Relaxed structures from a DFT study of AlH(CH2CHCH2) adsorbed on Al/Ir-terminated IrAl(110)

They can include metastable forms and reference structures, such as a clean host or a free molecule. Learned potentials proposed many of the starting structures, and made any amorphous part.

A slab (Al33C3H6Ir32), relaxed in rev-vdW-DF2 with the first 32 atoms held:
74
Lattice="10.4141 0 0 -3.4714 9.8185 0 0 0 25" pbc="T T F"
Ir 0.868 1.227 6
Al 3.471 1.227 6
Ir 6.075 1.227 6
Al 8.678 1.227 6
Al 0 3.682 6
Ir 2.603 3.682 6
Al 5.207 3.682 6
Ir 7.81 3.682 6
Ir -0.868 6.136 6
Al 1.736 6.136 6
Ir 4.339 6.136 6
Al 6.943 6.136 6
Al -1.736 8.591 6
Ir 0.868 8.591 6
Al 3.471 8.591 6
Ir 6.075 8.591 6
Al 0 0 8.126
Ir 2.603 0 8.126
Al 5.207 0 8.126
Ir 7.81 0 8.126
Ir -0.868 2.455 8.126
Al 1.736 2.455 8.126
Ir 4.339 2.455 8.126
Al 6.943 2.455 8.126
Al -1.736 4.909 8.126
Ir 0.868 4.909 8.126
Al 3.471 4.909 8.126
Ir 6.075 4.909 8.126
Ir -2.603 7.364 8.126
Al 0 7.364 8.126
Ir 2.603 7.364 8.126
Al 5.207 7.364 8.126
Ir 0.867 1.225 10.199
Ir 6.038 1.248 10.226
Ir 2.636 3.667 10.239
Ir 7.818 3.678 10.192
Ir -0.854 6.125 10.195
Ir 4.333 6.139 10.213
Al 6.955 6.149 10.246
Ir 0.876 8.587 10.203
Ir 6.071 8.594 10.195
Al 3.466 1.221 10.3
Al 8.673 1.223 10.275
Al 0 3.671 10.25
Al 5.215 3.688 10.303
Al 1.74 6.136 10.308
Al -1.74 8.58 10.258
Al 3.475 8.595 10.258
Ir -0.862 2.469 12.274
Ir 0.858 4.896 12.322
Ir 6.15 4.965 12.257
Ir 7.8 7.361 12.274
Ir -0.909 9.782 12.273
Ir 4.314 9.804 12.268
Ir 4.353 2.446 12.434
Al 1.717 2.457 12.443
Al 6.974 2.465 12.433
Ir 2.608 7.361 12.352
Al 3.554 4.905 12.527
Al -0.031 7.354 12.482
Al 1.718 9.773 12.472
Al 6.911 9.803 12.519
Al -1.694 4.939 12.583
Al 5.202 7.378 12.553
Al 1.996 5.873 14.362
C 3.641 3.027 14.49
C 4.813 2.207 14.573
H 2.702 2.511 14.743
C 3.618 4.495 14.829
H 4.695 1.179 14.929
H 5.738 2.684 14.913
H 4.643 4.904 14.877
H 1.441 6.354 15.775
H 3.204 4.597 15.854

A slab (Al33C3H6Ir32), relaxed in rev-vdW-DF2 with the first 32 atoms held:
74
Lattice="10.4141 0 0 -3.4714 9.8185 0 0 0 25" pbc="T T F"
Ir 0.868 1.227 6
Al 3.471 1.227 6
Ir 6.075 1.227 6
Al 8.678 1.227 6
Al 0 3.682 6
Ir 2.603 3.682 6
Al 5.207 3.682 6
Ir 7.81 3.682 6
Ir -0.868 6.136 6
Al 1.736 6.136 6
Ir 4.339 6.136 6
Al 6.943 6.136 6
Al -1.736 8.591 6
Ir 0.868 8.591 6
Al 3.471 8.591 6
Ir 6.075 8.591 6
Al 0 0 8.126
Ir 2.603 0 8.126
Al 5.207 0 8.126
Ir 7.81 0 8.126
Ir -0.868 2.455 8.126
Al 1.736 2.455 8.126
Ir 4.339 2.455 8.126
Al 6.943 2.455 8.126
Al -1.736 4.909 8.126
Ir 0.868 4.909 8.126
Al 3.471 4.909 8.126
Ir 6.075 4.909 8.126
Ir -2.603 7.364 8.126
Al 0 7.364 8.126
Ir 2.603 7.364 8.126
Al 5.207 7.364 8.126
Ir 0.868 1.228 10.197
Ir 6.081 1.223 10.196
Ir 2.584 3.689 10.21
Ir 7.813 3.681 10.198
Ir -0.853 6.122 10.21
Ir 4.296 6.169 10.232
Ir 0.908 8.563 10.231
Ir 6.071 8.594 10.196
Al 3.475 1.227 10.259
Al 8.684 1.234 10.265
Al -0.012 3.665 10.271
Al 5.21 3.683 10.277
Al 1.727 6.128 10.298
Al 6.939 6.136 10.258
Al -1.733 8.593 10.275
Al 3.486 8.611 10.289
Ir 2.621 0.027 12.268
Ir 7.845 0.04 12.283
Ir 4.343 2.426 12.274
Ir 9.546 2.446 12.286
Ir 6.107 4.922 12.273
Ir 7.788 7.349 12.267
Al 3.542 4.845 12.424
Ir 0.876 4.917 12.358
Al 5.217 0.016 12.49
Al 1.739 2.463 12.544
Al 6.938 2.476 12.532
Al -1.717 4.909 12.538
Al -0.076 7.396 12.462
Ir 2.643 7.381 12.476
Al 5.232 7.373 12.51
Al -3.441 9.815 12.52
H 2.706 7.788 14.062
Al 1.682 5.974 14.351
H -1.219 8.454 15.561
H -1.307 6.602 15.699
C -0.704 7.513 15.754
C 0.602 7.485 16.098
H 1.142 8.438 16.133
C 1.419 6.26 16.29
H 0.851 5.411 16.696
H 2.338 6.422 16.865

A slab (Al33C3H6Ir32), relaxed in rev-vdW-DF2 with the first 32 atoms held:
74
Lattice="10.4141 0 0 -3.4714 9.8185 0 0 0 25" pbc="T T F"
Ir 0.868 1.227 6
Al 3.471 1.227 6
Ir 6.075 1.227 6
Al 8.678 1.227 6
Al 0 3.682 6
Ir 2.603 3.682 6
Al 5.207 3.682 6
Ir 7.81 3.682 6
Ir -0.868 6.136 6
Al 1.736 6.136 6
Ir 4.339 6.136 6
Al 6.943 6.136 6
Al -1.736 8.591 6
Ir 0.868 8.591 6
Al 3.471 8.591 6
Ir 6.075 8.591 6
Al 0 0 8.126
Ir 2.603 0 8.126
Al 5.207 0 8.126
Ir 7.81 0 8.126
Ir -0.868 2.455 8.126
Al 1.736 2.455 8.126
Ir 4.339 2.455 8.126
Al 6.943 2.455 8.126
Al -1.736 4.909 8.126
Ir 0.868 4.909 8.126
Al 3.471 4.909 8.126
Ir 6.075 4.909 8.126
Ir -2.603 7.364 8.126
Al 0 7.364 8.126
Ir 2.603 7.364 8.126
Al 5.207 7.364 8.126
Ir 0.847 1.244 10.204
Ir 6.076 1.214 10.2
Ir 2.599 3.682 10.198
Ir 7.794 3.696 10.211
Ir -0.866 6.137 10.199
Ir 4.379 6.114 10.221
Ir 0.876 8.587 10.196
Ir 6.061 8.598 10.211
Al 3.458 1.216 10.258
Al 8.672 1.226 10.305
Al 0.003 3.695 10.263
Al 5.197 3.675 10.298
Al 1.745 6.139 10.277
Al 6.95 6.145 10.307
Al -1.73 8.601 10.266
Al 3.471 8.581 10.274
Ir 2.618 0.003 12.279
Ir 4.283 2.407 12.27
Ir 9.529 2.471 12.342
Ir 0.864 4.905 12.281
Ir -2.565 7.394 12.28
Ir 2.623 7.368 12.279
Ir 7.809 0.018 12.372
Al 6.891 2.458 12.373
Ir 6.074 4.918 12.422
Al 0.041 0.002 12.47
Al -1.723 4.913 12.474
Al 3.448 4.896 12.453
Al 0.026 7.381 12.524
Al 5.224 7.405 12.503
Al 1.694 2.43 12.572
Al 1.743 9.803 12.562
Al 8.589 1.368 14.403
C 6.216 4.858 14.657
H 5.189 2.985 14.931
H 5.297 5.394 14.926
C 6.168 3.472 15.032
H 7.102 5.399 15.01
C 7.214 2.698 15.543
H 9.331 0.771 15.688
H 8.078 3.241 15.951
H 6.905 1.816 16.12

A slab (Al33C3H6Ir32), relaxed in rev-vdW-DF2 with the first 32 atoms held:
74
Lattice="10.4141 0 0 -3.4714 9.8185 0 0 0 25" pbc="T T F"
Ir 0.868 1.227 6
Al 3.471 1.227 6
Ir 6.075 1.227 6
Al 8.678 1.227 6
Al 0 3.682 6
Ir 2.603 3.682 6
Al 5.207 3.682 6
Ir 7.81 3.682 6
Ir -0.868 6.136 6
Al 1.736 6.136 6
Ir 4.339 6.136 6
Al 6.943 6.136 6
Al -1.736 8.591 6
Ir 0.868 8.591 6
Al 3.471 8.591 6
Ir 6.075 8.591 6
Al 0 0 8.126
Ir 2.603 0 8.126
Al 5.207 0 8.126
Ir 7.81 0 8.126
Ir -0.868 2.455 8.126
Al 1.736 2.455 8.126
Ir 4.339 2.455 8.126
Al 6.943 2.455 8.126
Al -1.736 4.909 8.126
Ir 0.868 4.909 8.126
Al 3.471 4.909 8.126
Ir 6.075 4.909 8.126
Ir -2.603 7.364 8.126
Al 0 7.364 8.126
Ir 2.603 7.364 8.126
Al 5.207 7.364 8.126
Ir 0.887 1.221 10.209
Ir 6.071 1.228 10.198
Ir 2.603 3.682 10.198
Ir 7.803 3.686 10.195
Ir 4.344 6.134 10.196
Ir -0.906 6.163 10.231
Ir 0.852 8.606 10.208
Ir 6.118 8.558 10.234
Al 3.483 1.245 10.27
Al 8.675 1.226 10.276
Al -0.003 3.681 10.259
Al 5.201 3.676 10.266
Al 1.734 6.136 10.275
Al 6.928 6.118 10.29
Al -1.728 8.599 10.299
Al 3.474 8.591 10.259
Ir -0.874 2.483 12.274
Ir 4.337 2.464 12.286
Ir 0.849 4.886 12.268
Ir 6.04 4.872 12.283
Ir 2.624 7.38 12.269
Ir 4.303 9.807 12.274
Al 10.339 0.066 12.422
Ir -0.875 9.814 12.357
Al 1.729 2.447 12.543
Al 6.944 2.435 12.531
Al 3.44 4.915 12.521
Al 8.665 4.894 12.479
Al 0.074 7.337 12.454
Al 5.178 7.356 12.519
Ir 7.764 7.356 12.477
Al 1.715 9.817 12.546
H 7.83 6.872 14.043
Al -1.704 8.77 14.347
H 1.113 6.167 15.622
H -0.706 5.814 15.783
C 0.109 6.544 15.81
C -0.11 7.842 16.105
H 0.755 8.517 16.114
C -1.438 8.484 16.286
H -2.208 7.802 16.674
H -1.405 9.408 16.874

A slab (Al33C3H6Ir32), relaxed in rev-vdW-DF2 with the first 32 atoms held:
74
Lattice="10.4141 0 0 -3.4714 9.8185 0 0 0 25" pbc="T T F"
Ir 0.868 1.227 6
Al 3.471 1.227 6
Ir 6.075 1.227 6
Al 8.678 1.227 6
Al 0 3.682 6
Ir 2.603 3.682 6
Al 5.207 3.682 6
Ir 7.81 3.682 6
Ir -0.868 6.136 6
Al 1.736 6.136 6
Ir 4.339 6.136 6
Al 6.943 6.136 6
Al -1.736 8.591 6
Ir 0.868 8.591 6
Al 3.471 8.591 6
Ir 6.075 8.591 6
Al 0 0 8.126
Ir 2.603 0 8.126
Al 5.207 0 8.126
Ir 7.81 0 8.126
Ir -0.868 2.455 8.126
Al 1.736 2.455 8.126
Ir 4.339 2.455 8.126
Al 6.943 2.455 8.126
Al -1.736 4.909 8.126
Ir 0.868 4.909 8.126
Al 3.471 4.909 8.126
Ir 6.075 4.909 8.126
Ir -2.603 7.364 8.126
Al 0 7.364 8.126
Ir 2.603 7.364 8.126
Al 5.207 7.364 8.126
Ir 0.856 1.238 10.211
Ir 6.056 1.239 10.211
Ir 2.638 3.652 10.221
Ir 7.823 3.685 10.2
Ir -0.862 6.13 10.196
Ir 4.338 6.14 10.198
Ir 0.868 8.589 10.199
Ir 6.052 8.605 10.204
Al 3.466 1.218 10.307
Al 8.677 1.233 10.306
Al 0.009 3.685 10.274
Al 5.21 3.694 10.298
Al 1.736 6.127 10.277
Al 6.948 6.153 10.258
Al -1.743 8.582 10.266
Al 3.46 8.584 10.263
Ir 7.789 0.009 12.342
Ir 0.869 4.889 12.28
Ir 6.1 4.978 12.269
Ir 7.812 7.349 12.279
Ir 2.606 7.369 12.281
Ir -0.883 9.772 12.28
Ir 9.528 2.449 12.373
Ir 4.33 2.453 12.422
Al 6.921 2.503 12.373
Al 1.701 2.425 12.503
Al 3.476 4.936 12.454
Al -0.008 7.334 12.524
Al 1.736 9.805 12.474
Al 6.954 9.779 12.47
Al -1.719 4.907 12.562
Al 5.216 7.411 12.572
Al 8.514 1.263 14.403
C 4.432 2.336 14.656
H 3.623 3.027 14.926
H 5.861 3.924 14.936
H 4.215 1.321 15.008
C 5.724 2.838 15.034
C 6.8 2.106 15.544
H 9.322 0.763 15.69
H 6.574 1.109 15.946
H 7.527 2.687 16.127

A slab (Al33C3H6Ir32), relaxed in rev-vdW-DF2 with the first 32 atoms held:
74
Lattice="10.4141 0 0 -3.4714 9.8185 0 0 0 25" pbc="T T F"
Ir 0.868 1.227 6
Al 3.471 1.227 6
Ir 6.075 1.227 6
Al 8.678 1.227 6
Al 0 3.682 6
Ir 2.603 3.682 6
Al 5.207 3.682 6
Ir 7.81 3.682 6
Ir -0.868 6.136 6
Al 1.736 6.136 6
Ir 4.339 6.136 6
Al 6.943 6.136 6
Al -1.736 8.591 6
Ir 0.868 8.591 6
Al 3.471 8.591 6
Ir 6.075 8.591 6
Al 0 0 8.126
Ir 2.603 0 8.126
Al 5.207 0 8.126
Ir 7.81 0 8.126
Ir -0.868 2.455 8.126
Al 1.736 2.455 8.126
Ir 4.339 2.455 8.126
Al 6.943 2.455 8.126
Al -1.736 4.909 8.126
Ir 0.868 4.909 8.126
Al 3.471 4.909 8.126
Ir 6.075 4.909 8.126
Ir -2.603 7.364 8.126
Al 0 7.364 8.126
Ir 2.603 7.364 8.126
Al 5.207 7.364 8.126
Ir 0.866 1.232 10.196
Ir 6.08 1.237 10.228
Ir 2.656 3.653 10.246
Ir 7.815 3.689 10.194
Ir -0.863 6.133 10.198
Ir 4.317 6.146 10.222
Al -1.756 8.579 10.246
Ir 0.873 8.556 10.184
Ir 6.026 8.626 10.227
Al 3.458 1.227 10.294
Al 8.697 1.256 10.275
Al 0.016 3.696 10.263
Al 5.215 3.686 10.317
Al 1.731 6.117 10.29
Al 6.942 6.148 10.266
Al 3.466 8.578 10.294
Al 5.077 0.006 12.227
Ir -0.825 2.506 12.279
Ir 0.884 4.889 12.294
Ir 6.108 4.944 12.29
Ir -2.594 7.37 12.278
Ir -0.934 9.755 12.263
Ir 7.865 0.04 12.427
Al 6.997 2.508 12.413
Ir 2.608 7.414 12.406
Al 0.008 0.001 12.524
Al 1.743 2.431 12.477
Ir 4.378 2.413 12.499
Al 3.485 4.942 12.471
Al 5.248 7.349 12.498
Al -1.713 4.942 12.562
Al -0.003 7.328 12.561
H 7.871 0.465 14.023
Al 2.948 8.917 14.278
C 5.155 1.847 14.612
C 3.97 2.654 14.636
H 6.086 2.409 14.782
H 4.074 3.698 14.949
H 3.052 2.179 14.998
C 5.211 0.445 15.212
H 0.73 9.815 15.234
H 5.53 0.571 16.265
